Relaxed structures from a DFT study of gaseous Mg(NCO)2; name: bis(isocyanato)magnesium

They can include metastable forms and fragments. An ion may have rearranged or come apart. Learned potentials proposed many of the starting structures.

The neutral form of Mg(NCO)2 (2 C, 1 Mg, 2 N and 2 O atoms, singlet), relaxed in ωB97X-D3(BJ):
7
pbc="F F F"
Mg 0 0 0
O 1.281 0.29 -4.027
C 0.928 0.213 -2.912
N 0.567 0.134 -1.773
O -1.281 -0.29 4.027
C -0.928 -0.213 2.912
N -0.567 -0.134 1.773

The cation of Mg(NCO)2 (2 C, 1 Mg, 2 N and 2 O atoms, charge +1, doublet), relaxed in ωB97X-D3(BJ):
7
pbc="F F F"
Mg 0.034 0.003 -0.098
O 1.438 0.146 -4.035
C 1.049 0.108 -2.943
N 0.644 0.068 -1.807
O -1.448 -0.145 4.07
C -1.063 -0.109 2.984
N -0.654 -0.072 1.829

The anion of Mg(NCO)2 (2 C, 1 Mg, 2 N and 2 O atoms, charge -1, doublet), relaxed in ωB97X-D3(BJ):
7
pbc="F F F"
Mg -0.915 -0.937 -0.362
O 1.678 0.763 -3.416
C 0.993 0.333 -2.536
N 0.316 -0.091 -1.659
O -0.675 0.263 3.814
C -0.692 -0.024 2.655
N -0.706 -0.307 1.503
